Relaxed surfaces of BiCa2VO6 (Cmc21)

Miller indices refer to the conventional cell with roughly a = 8.9 Å, b = 12.0 Å, c = 5.5 Å. A slab's termination, or an adsorbate's site, needn't be the most stable one. Unless it was free, the lattice is the bulk crystal's, which may come from another functional.

A (010) slab (4 Bi, 8 Ca, 24 O and 4 V atoms), relaxed in r2SCAN:
40
Lattice="5.5439 0 0 0 8.8782 0 0 0 26.9023" pbc="T T F"
O 5.105 3.03 7.82
O 5.105 5.849 7.82
O 2.664 4.439 8.411
V 4.398 4.439 8.405
Ca 1.297 2.844 9.324
Ca 1.297 6.034 9.324
Bi 4.154 0 9.355
O 5.063 4.439 10.061
O 5.518 1.327 10.441
O 2.763 1.351 10.373
O 2.763 7.527 10.373
O 5.518 7.551 10.441
O 2.278 4.439 11.16
Bi 1.351 0 11.507
Ca 4.144 2.735 11.697
Ca 4.144 6.143 11.697
V 1.628 4.439 12.751
O 5.457 4.439 12.792
O 5.088 1.388 13.43
O 5.088 7.49 13.43
O 2.316 3.051 13.472
O 2.316 5.827 13.472
O 2.685 0 14.11
V 4.4 0 14.151
Ca 1.372 1.704 15.205
Ca 1.372 7.174 15.205
Bi 4.123 4.439 15.395
O 5.05 0 15.742
O 2.746 3.112 16.461
O 5.535 3.088 16.529
O 2.746 5.766 16.461
O 5.535 5.79 16.529
O 2.291 0 16.841
Bi 1.382 4.439 17.548
Ca 4.069 1.595 17.579
Ca 4.069 7.283 17.579
V 1.626 0 18.497
O 5.436 0 18.491
O 2.333 1.409 19.082
O 2.333 7.469 19.082

A (010) slab (4 Bi, 8 Ca, 24 O and 4 V atoms), relaxed in r2SCAN:
40
Lattice="5.5439 0 0 0 8.8782 0 0 0 26.8655" pbc="T T F"
Bi 2.677 0 6.251
O 3.625 1.478 7.106
O 3.625 7.4 7.106
O 2.467 4.439 8.219
Ca 3.86 2.652 8.931
Ca 3.86 6.226 8.931
O 5.303 4.439 9.22
V 1.459 4.439 9.568
O 2.003 3.054 10.418
O 2.003 5.824 10.418
O 4.867 1.415 10.554
O 4.867 7.463 10.554
O 2.513 0 11.242
V 4.22 0 11.264
Ca 1.179 1.715 12.151
Ca 1.179 7.163 12.151
Bi 3.904 4.439 12.376
O 4.912 0 12.837
O 5.346 3.094 13.414
O 5.346 5.784 13.414
O 2.574 3.094 13.452
O 2.574 5.784 13.452
O 2.14 0 14.028
Bi 1.132 4.439 14.489
Ca 3.951 1.715 14.715
Ca 3.951 7.163 14.715
V 1.448 0 15.601
O 5.285 0 15.623
O 2.095 1.415 16.311
O 2.095 7.463 16.311
O 4.775 3.054 16.448
O 4.775 5.824 16.448
V 4.231 4.439 17.297
O 2.531 4.439 17.646
Ca 1.088 2.652 17.934
Ca 1.088 6.226 17.934
O 5.239 4.439 18.646
O 0.853 1.478 19.759
O 0.853 7.4 19.759
Bi 5.449 0 20.614

A (110) slab (4 Bi, 8 Ca, 24 O and 4 V atoms), relaxed in r2SCAN:
40
Lattice="5.5439 0 0 0 7.4398 0 0 0 28.5064" pbc="T T F"
O 2.313 2.989 7.659
O 2.072 5.956 7.751
Ca 1.56 0.753 7.91
V 1.649 4.416 8.394
O 5.522 4.288 8.539
Ca 4.087 2.769 9.407
O 5.531 0.81 9.477
O 2.797 0.891 9.716
O 2.372 4.335 9.983
Bi 4.06 6.56 10.023
Bi 1.273 0.862 11.334
O 5.094 3.26 11.442
O 5.491 6.591 11.711
O 2.73 6.681 11.798
Ca 1.384 4.809 12.045
O 2.676 3.018 12.935
V 4.396 3.03 12.986
O 5.056 1.592 13.633
Ca 4.133 6.839 13.603
O 5.075 4.285 13.931
O 2.303 5.298 14.575
O 2.284 0.551 14.874
Ca 1.361 2.743 14.903
V 1.624 6.552 15.52
O 5.448 6.564 15.571
Ca 4.156 4.774 16.461
O 5.502 2.901 16.708
O 2.719 2.991 16.795
O 2.322 6.322 17.064
Bi 4.045 1.28 17.173
Bi 1.288 3.022 18.483
O 5.144 5.247 18.523
O 0.026 1.251 18.791
O 2.759 1.333 19.03
Ca 1.315 6.813 19.099
O 2.75 5.294 19.968
V 4.421 5.166 20.112
Ca 4.332 1.39 20.597
O 4.844 3.626 20.755
O 5.085 6.593 20.848

A (130) slab (6 Bi, 12 Ca, 36 O and 6 V atoms), relaxed in r2SCAN:
60
Lattice="5.5439 0 0 0 14.5944 0 0 0 25.1787" pbc="T T F"
O 5.058 4.293 7.698
O 2.771 12.508 7.768
Ca 4.097 14.396 7.902
Bi 4.137 7.631 8
O 0.011 9.231 8.369
O 5.094 1.62 8.559
O 2.876 9.243 8.574
O 0.023 12.9 8.655
O 2.667 3.169 8.757
V 4.388 3.202 8.76
Ca 4.204 10.966 9.017
V 1.718 12.96 9.021
Ca 1.27 5.023 9.145
O 2.265 14.575 9.293
O 2.689 6.748 9.44
O 5.45 6.808 9.528
Bi 1.333 8.523 9.878
Ca 1.338 1.911 10.241
O 5.068 3.685 10.279
O 2.17 12.027 10.36
Ca 4.051 6.2 11.236
O 5.005 10.672 11.192
O 2.281 4.305 11.325
Bi 4.078 14.123 11.645
O 2.742 1.217 12.02
O 5.515 1.201 12.003
O 4.984 8.097 12.288
O 2.633 9.651 12.437
V 4.344 9.671 12.413
Ca 4.114 2.998 12.584
Ca 1.342 11.597 12.595
O 5.405 4.943 12.742
V 1.573 4.923 12.766
O 2.212 6.498 12.891
O 2.743 13.393 13.176
O 5.514 13.377 13.159
Bi 1.306 0.471 13.534
Ca 1.279 8.394 13.943
O 5.053 10.289 13.854
O 2.233 3.922 13.987
O 4.942 2.567 14.818
O 2.296 10.91 14.899
Ca 4.11 12.684 14.938
Bi 4.105 6.071 15.3
O 2.678 7.786 15.65
O 5.461 7.846 15.739
O 5.037 0.019 15.885
Ca 4.042 9.571 16.034
V 4.49 1.634 16.158
Ca 1.432 3.629 16.161
V 1.616 11.392 16.418
O 5.439 11.425 16.422
O 2.795 1.694 16.524
O 0.104 5.352 16.605
O 2.322 12.975 16.62
O 2.783 5.363 16.81
Bi 1.365 6.963 17.178
Ca 1.325 0.198 17.277
O 5.543 2.086 17.41
O 2.286 10.301 17.48

A (221) slab (8 Bi, 16 Ca, 48 O and 8 V atoms), relaxed in r2SCAN with the first 33 atoms held:
80
Lattice="7.4398 0 0 2.1425 13.1795 0 0 0 27.3483" pbc="T T F"
Bi 8.719 9.257 11.428
Ca 6.852 2.732 11.47
V 6.551 6.341 11.471
O 4.278 3.707 11.787
Bi 3.006 12.283 11.847
Ca 2.73 5.758 11.888
O 1.593 3.498 11.976
Ca 4.77 8.91 12.111
O 6.67 0.575 12.23
V 3.031 2.594 12.174
O 7.989 6.537 12.375
O 5.304 6.451 12.644
O 2.912 10.217 12.608
O 6.538 9.555 13.547
O 6.338 12.401 13.504
O 3.245 2.298 13.844
O 6.594 2.876 13.776
O 2.989 12.58 14.058
Ca 4.813 4.244 14.245
O 3.044 5.818 14.235
Bi 6.576 0.741 14.425
Ca 6.852 7.396 14.467
V 6.551 11.005 14.468
Bi 0.863 3.767 14.844
O 4.278 8.371 14.784
Ca 2.73 10.422 14.885
O 1.593 8.162 14.973
Ca 2.627 0.394 15.108
O 6.67 5.239 15.227
V 3.031 7.258 15.171
O 7.989 11.201 15.372
O 0.77 1.701 15.605
O 5.304 11.115 15.641
O 6.721 0.378 7.558
O 6.444 3.267 7.747
O 1.166 6.567 7.982
O 2.91 3.141 8.121
O 5.473 9.712 8.161
Ca 6.993 8.089 8.405
V 6.637 1.758 8.509
Ca 8.891 11.536 8.575
Bi 1.357 4.388 8.708
Bi 2.883 7.57 8.776
Ca 2.715 1.038 8.9
O 3.763 11.945 8.852
O 6.471 12.272 8.913
O 8.83 9.189 9.051
V 5.24 11.093 9.129
Ca 4.695 3.968 9.224
O 0.616 1.916 9.503
O 3.021 5.509 9.636
O 5.344 1.753 9.674
O 6.528 4.919 10.506
O 6.331 7.75 10.509
O 5.351 10.746 10.803
O 8.705 11.37 10.807
O 2.958 7.927 10.921
O 3.033 1.166 11.209
Ca 6.93 12.779 11.299
O 4.186 3.946 16.434
O 4.402 1.074 16.487
O 6.59 7.61 16.673
O 3.296 6.951 16.824
O 0.784 4.044 17.03
Ca 4.899 9.118 17.127
O 2.967 10.333 17.118
V 4.39 2.531 17.429
Bi 6.601 5.427 17.44
O 4.265 12.906 17.518
Ca 6.851 12.123 17.567
Bi 8.205 8.53 17.742
Ca 0.651 1.732 17.869
Ca 2.578 4.997 17.918
O 9.014 12.798 17.987
V 3.027 11.825 18.098
O 5.878 2.694 18.217
O 6.715 9.935 18.173
O 3.014 2.698 18.442
O 8.229 6.413 18.466
O 3.357 11.387 19.618
